Relaxed structures from a DFT study of the reaction BH3(g) → BH2* + H* (dissociative adsorption) at the two atoms of one dimer (bare Si and bare Si) on clean Si(001)-2×1, with one Sb atom just under the site

They can include metastable forms and reference structures, such as a clean host or a free molecule. Learned potentials proposed many of the starting structures, and made any amorphous part.

A slab (BH35SbSi111, net moment 1 μB), relaxed in r2SCAN+rVV10 with the first 64 atoms held:
148
Lattice="15.3748 0 0 0 15.3748 0 0 0 25" pbc="T T F"
H 1.922 0.789 6
H 5.766 0.789 6
H 9.609 0.789 6
H 13.453 0.789 6
H 1.922 3.055 6
H 5.766 3.055 6
H 9.609 3.055 6
H 13.453 3.055 6
H 1.922 4.633 6
H 5.766 4.633 6
H 9.609 4.633 6
H 13.453 4.633 6
H 1.922 6.899 6
H 5.766 6.899 6
H 9.609 6.899 6
H 13.453 6.899 6
H 1.922 8.476 6
H 5.766 8.476 6
H 9.609 8.476 6
H 13.453 8.476 6
H 1.922 10.742 6
H 5.766 10.742 6
H 9.609 10.742 6
H 13.453 10.742 6
H 1.922 12.32 6
H 5.766 12.32 6
H 9.609 12.32 6
H 13.453 12.32 6
H 1.922 14.586 6
H 5.766 14.586 6
H 9.609 14.586 6
H 13.453 14.586 6
Si 1.922 1.922 6.968
Si 5.766 1.922 6.968
Si 9.609 1.922 6.968
Si 13.453 1.922 6.968
Si 1.922 5.766 6.968
Si 5.766 5.766 6.968
Si 9.609 5.766 6.968
Si 13.453 5.766 6.968
Si 1.922 9.609 6.968
Si 5.766 9.609 6.968
Si 9.609 9.609 6.968
Si 13.453 9.609 6.968
Si 1.922 13.453 6.968
Si 5.766 13.453 6.968
Si 9.609 13.453 6.968
Si 13.453 13.453 6.968
Si 0 1.922 8.327
Si 3.844 1.922 8.327
Si 7.687 1.922 8.327
Si 11.531 1.922 8.327
Si 0 5.766 8.327
Si 3.844 5.766 8.327
Si 7.687 5.766 8.327
Si 11.531 5.766 8.327
Si 0 9.609 8.327
Si 3.844 9.609 8.327
Si 7.687 9.609 8.327
Si 11.531 9.609 8.327
Si 0 13.453 8.327
Si 3.844 13.453 8.327
Si 7.687 13.453 8.327
Si 11.531 13.453 8.327
Si 3.87 0.002 9.694
Si 7.637 0.002 9.693
Si 15.315 -0.001 9.68
Si 3.891 3.839 9.675
Si 7.666 3.843 9.683
Si 11.591 3.841 9.683
Si 15.346 3.842 9.683
Si 3.852 7.691 9.681
Si 7.642 7.684 9.69
Si 11.556 7.689 9.683
Si 15.306 7.689 9.682
Si 3.907 11.532 9.681
Si 7.669 11.533 9.679
Si 11.596 11.532 9.678
Si 15.359 11.532 9.684
Si 11.547 15.373 9.688
Si 1.894 0.002 10.942
Si 1.939 3.839 10.937
Si 9.63 3.811 10.94
Si 1.885 7.693 10.942
Si 1.954 11.534 10.94
Si 9.636 11.535 10.927
Si 9.589 0.008 10.965
Si 9.6 7.686 10.959
Si 13.43 -0.001 11.134
Si 5.777 3.81 11.125
Si 13.474 3.841 11.148
Si 5.737 7.715 11.128
Si 13.425 7.688 11.149
Si 5.794 11.541 11.137
Si 13.483 11.535 11.138
Si 5.751 0.012 11.159
Si 9.722 5.736 12.225
Si 1.922 1.924 12.273
Si 9.61 1.918 12.307
Si 1.882 5.764 12.255
Si 1.922 9.614 12.27
Si 9.653 9.626 12.252
Si 9.624 13.443 12.269
Si 1.927 13.454 12.268
Si 13.446 1.91 12.547
Si 5.602 5.76 12.463
Si 13.455 13.456 12.545
Si 5.789 1.928 12.595
Si 13.431 5.764 12.558
Si 5.757 9.625 12.555
Si 13.45 9.62 12.55
Si 5.773 13.455 12.557
Si 0.097 1.81 13.799
Si 7.837 1.84 13.836
Si 3.737 2.04 13.81
Si 11.441 2.046 13.825
Si 11.418 5.625 13.833
Si 3.663 5.652 13.809
Si 0.083 5.869 13.8
Si 0.102 9.509 13.802
Si 7.82 9.635 13.757
Si 3.732 9.73 13.816
Si 11.42 9.741 13.797
Si 3.741 13.353 13.805
Si 11.434 13.357 13.805
Si 0.107 13.559 13.799
Si 7.804 13.574 13.808
Sb 7.773 5.696 13.897
Si 2.852 0.008 14.537
Si 10.549 0.015 14.532
Si 0.969 3.839 14.543
Si 2.828 7.705 14.537
Si 0.992 11.534 14.54
Si 8.755 11.605 14.556
Si 10.777 7.697 14.753
Si 8.678 3.626 15.13
Si 8.447 7.844 15.117
Si 8.33 15.37 15.243
Si 0.628 -0.001 15.257
Si 3.193 3.84 15.282
Si 0.609 7.688 15.256
Si 3.216 11.545 15.273
Si 10.967 11.549 15.289
Si 11.068 3.824 15.368
H 10.994 7.703 16.35
B 9.639 7.746 16.75
H 9.595 6.689 17.308
H 9.699 8.77 17.366

A slab (BH35SbSi111, net moment 1 μB), relaxed in r2SCAN+rVV10 with the first 64 atoms held:
148
Lattice="15.3748 0 0 0 15.3748 0 0 0 25" pbc="T T F"
H 1.922 0.789 6
H 5.766 0.789 6
H 9.609 0.789 6
H 13.453 0.789 6
H 1.922 3.055 6
H 5.766 3.055 6
H 9.609 3.055 6
H 13.453 3.055 6
H 1.922 4.633 6
H 5.766 4.633 6
H 9.609 4.633 6
H 13.453 4.633 6
H 1.922 6.899 6
H 5.766 6.899 6
H 9.609 6.899 6
H 13.453 6.899 6
H 1.922 8.476 6
H 5.766 8.476 6
H 9.609 8.476 6
H 13.453 8.476 6
H 1.922 10.742 6
H 5.766 10.742 6
H 9.609 10.742 6
H 13.453 10.742 6
H 1.922 12.32 6
H 5.766 12.32 6
H 9.609 12.32 6
H 13.453 12.32 6
H 1.922 14.586 6
H 5.766 14.586 6
H 9.609 14.586 6
H 13.453 14.586 6
Si 1.922 1.922 6.968
Si 5.766 1.922 6.968
Si 9.609 1.922 6.968
Si 13.453 1.922 6.968
Si 1.922 5.766 6.968
Si 5.766 5.766 6.968
Si 9.609 5.766 6.968
Si 13.453 5.766 6.968
Si 1.922 9.609 6.968
Si 5.766 9.609 6.968
Si 9.609 9.609 6.968
Si 13.453 9.609 6.968
Si 1.922 13.453 6.968
Si 5.766 13.453 6.968
Si 9.609 13.453 6.968
Si 13.453 13.453 6.968
Si 0 1.922 8.327
Si 3.844 1.922 8.327
Si 7.687 1.922 8.327
Si 11.531 1.922 8.327
Si 0 5.766 8.327
Si 3.844 5.766 8.327
Si 7.687 5.766 8.327
Si 11.531 5.766 8.327
Si 0 9.609 8.327
Si 3.844 9.609 8.327
Si 7.687 9.609 8.327
Si 11.531 9.609 8.327
Si 0 13.453 8.327
Si 3.844 13.453 8.327
Si 7.687 13.453 8.327
Si 11.531 13.453 8.327
Si 3.872 0.002 9.696
Si 7.637 0.002 9.693
Si 15.317 -0.001 9.679
Si 3.889 3.838 9.674
Si 7.668 3.843 9.683
Si 11.589 3.841 9.684
Si 15.344 3.842 9.683
Si 3.85 7.692 9.681
Si 7.647 7.684 9.691
Si 11.556 7.688 9.685
Si 15.305 7.689 9.681
Si 3.904 11.533 9.679
Si 7.669 11.533 9.679
Si 11.594 11.532 9.679
Si 15.357 11.532 9.683
Si 11.547 15.373 9.687
Si 1.895 0.003 10.942
Si 1.938 3.839 10.936
Si 9.631 3.815 10.945
Si 1.884 7.693 10.942
Si 1.952 11.534 10.938
Si 9.635 11.535 10.931
Si 9.589 0.009 10.963
Si 9.602 7.683 10.968
Si 5.775 3.806 11.121
Si 13.473 3.842 11.148
Si 5.74 7.715 11.122
Si 5.791 11.547 11.133
Si 13.481 11.532 11.139
Si 13.432 15.373 11.131
Si 5.754 0.013 11.161
Si 13.427 7.686 11.151
Si 9.738 5.735 12.241
Si 1.924 1.924 12.273
Si 9.613 1.918 12.306
Si 1.88 5.763 12.253
Si 1.92 9.615 12.27
Si 9.671 9.626 12.258
Si 9.624 13.447 12.27
Si 1.928 13.454 12.267
Si 13.449 1.909 12.542
Si 5.588 5.759 12.45
Si 5.742 9.628 12.544
Si 13.457 13.455 12.542
Si 5.792 1.929 12.599
Si 13.427 5.761 12.561
Si 13.446 9.619 12.552
Si 5.775 13.456 12.561
Si 7.805 9.686 13.74
Si 0.099 1.811 13.798
Si 7.844 1.837 13.84
Si 3.738 2.04 13.811
Si 11.446 2.042 13.82
Si 3.66 5.651 13.807
Si 0.082 5.867 13.798
Si 0.099 9.509 13.8
Si 3.727 9.733 13.816
Si 11.425 9.695 13.814
Si 3.741 13.353 13.805
Si 11.437 13.36 13.802
Si 0.108 13.558 13.797
Si 7.808 13.58 13.814
Sb 7.757 5.648 13.894
Si 11.426 5.665 13.853
Si 2.851 0.008 14.537
Si 10.555 0.015 14.534
Si 0.971 3.839 14.541
Si 2.828 7.705 14.534
Si 0.991 11.533 14.54
Si 8.786 11.624 14.558
Si 8.687 7.834 14.833
Si 11.001 7.696 14.988
Si 8.712 3.606 15.146
Si 3.195 3.84 15.284
Si 11.093 3.829 15.348
Si 0.61 7.687 15.252
Si 3.216 11.547 15.276
Si 10.993 11.54 15.271
Si 0.627 15.373 15.255
Si 8.336 15.372 15.251
H 8.479 7.813 16.418
B 9.891 7.732 16.715
H 9.828 6.673 17.27
H 9.929 8.749 17.344

A slab (BH35SbSi111, net moment 1 μB), relaxed in r2SCAN+rVV10 with the first 64 atoms held:
148
Lattice="15.3748 0 0 0 15.3748 0 0 0 25" pbc="T T F"
H 1.922 0.789 6
H 5.766 0.789 6
H 9.609 0.789 6
H 13.453 0.789 6
H 1.922 3.055 6
H 5.766 3.055 6
H 9.609 3.055 6
H 13.453 3.055 6
H 1.922 4.633 6
H 5.766 4.633 6
H 9.609 4.633 6
H 13.453 4.633 6
H 1.922 6.899 6
H 5.766 6.899 6
H 9.609 6.899 6
H 13.453 6.899 6
H 1.922 8.476 6
H 5.766 8.476 6
H 9.609 8.476 6
H 13.453 8.476 6
H 1.922 10.742 6
H 5.766 10.742 6
H 9.609 10.742 6
H 13.453 10.742 6
H 1.922 12.32 6
H 5.766 12.32 6
H 9.609 12.32 6
H 13.453 12.32 6
H 1.922 14.586 6
H 5.766 14.586 6
H 9.609 14.586 6
H 13.453 14.586 6
Si 1.922 1.922 6.968
Si 5.766 1.922 6.968
Si 9.609 1.922 6.968
Si 13.453 1.922 6.968
Si 1.922 5.766 6.968
Si 5.766 5.766 6.968
Si 9.609 5.766 6.968
Si 13.453 5.766 6.968
Si 1.922 9.609 6.968
Si 5.766 9.609 6.968
Si 9.609 9.609 6.968
Si 13.453 9.609 6.968
Si 1.922 13.453 6.968
Si 5.766 13.453 6.968
Si 9.609 13.453 6.968
Si 13.453 13.453 6.968
Si 0 1.922 8.327
Si 3.844 1.922 8.327
Si 7.687 1.922 8.327
Si 11.531 1.922 8.327
Si 0 5.766 8.327
Si 3.844 5.766 8.327
Si 7.687 5.766 8.327
Si 11.531 5.766 8.327
Si 0 9.609 8.327
Si 3.844 9.609 8.327
Si 7.687 9.609 8.327
Si 11.531 9.609 8.327
Si 0 13.453 8.327
Si 3.844 13.453 8.327
Si 7.687 13.453 8.327
Si 11.531 13.453 8.327
Si 3.861 0.002 9.686
Si 7.623 0.003 9.681
Si 11.549 0.002 9.68
Si 15.319 0.002 9.673
Si 3.887 3.839 9.674
Si 7.663 3.842 9.68
Si 11.586 3.842 9.685
Si 15.344 3.842 9.682
Si 3.856 7.691 9.68
Si 7.654 7.694 9.701
Si 11.558 7.692 9.683
Si 15.314 7.686 9.678
Si 3.913 11.528 9.685
Si 7.676 11.525 9.695
Si 11.581 11.528 9.691
Si 15.36 11.53 9.685
Si 9.579 0.006 10.936
Si 1.936 3.84 10.936
Si 9.623 3.838 10.944
Si 1.889 7.692 10.94
Si 1.956 11.529 10.94
Si 1.892 15.373 10.941
Si 9.618 7.747 10.979
Si 9.634 11.507 10.976
Si 13.435 0.002 11.12
Si 5.776 3.814 11.12
Si 13.471 3.848 11.147
Si 5.737 7.716 11.128
Si 13.435 7.683 11.137
Si 13.478 11.518 11.134
Si 5.736 15.372 11.143
Si 5.797 11.519 11.151
Si 9.708 5.78 12.208
Si 9.562 13.459 12.24
Si 1.917 1.922 12.265
Si 9.611 1.919 12.281
Si 1.881 5.763 12.256
Si 1.928 9.61 12.273
Si 1.921 13.451 12.268
Si 9.639 9.639 12.384
Si 13.459 1.912 12.538
Si 5.607 5.756 12.46
Si 13.456 9.599 12.545
Si 5.761 13.452 12.546
Si 13.481 13.456 12.515
Si 5.757 1.918 12.562
Si 13.431 5.766 12.56
Si 5.794 9.603 12.585
Si 11.428 13.444 13.697
Si 0.104 1.81 13.802
Si 7.789 1.759 13.816
Si 3.724 2.03 13.807
Si 11.444 2.018 13.807
Si 3.666 5.652 13.803
Si 11.397 5.716 13.801
Si 0.082 5.871 13.805
Si 0.104 9.5 13.797
Si 3.747 9.718 13.808
Si 3.737 13.343 13.801
Si 7.788 13.523 13.78
Si 0.108 13.555 13.803
Sb 7.757 5.9 13.916
Si 7.822 9.517 13.859
Si 11.488 9.568 13.875
Si 10.492 0.026 14.524
Si 0.979 3.843 14.536
Si 2.832 7.703 14.538
Si 0.987 11.523 14.54
Si 2.847 15.369 14.536
Si 8.81 3.676 14.613
Si 8.352 11.55 14.884
Si 10.788 7.631 15.041
Si 10.698 11.676 15.034
Si 11.021 3.85 15.249
Si 3.201 3.838 15.278
Si 0.612 7.688 15.259
Si 3.214 11.532 15.263
Si 8.281 15.325 15.259
Si 0.624 15.371 15.262
Si 8.378 7.869 15.528
H 13.111 10.769 15.818
B 11.939 10.558 15.974
H 11.488 7.489 16.347
H 11.56 9.784 16.793
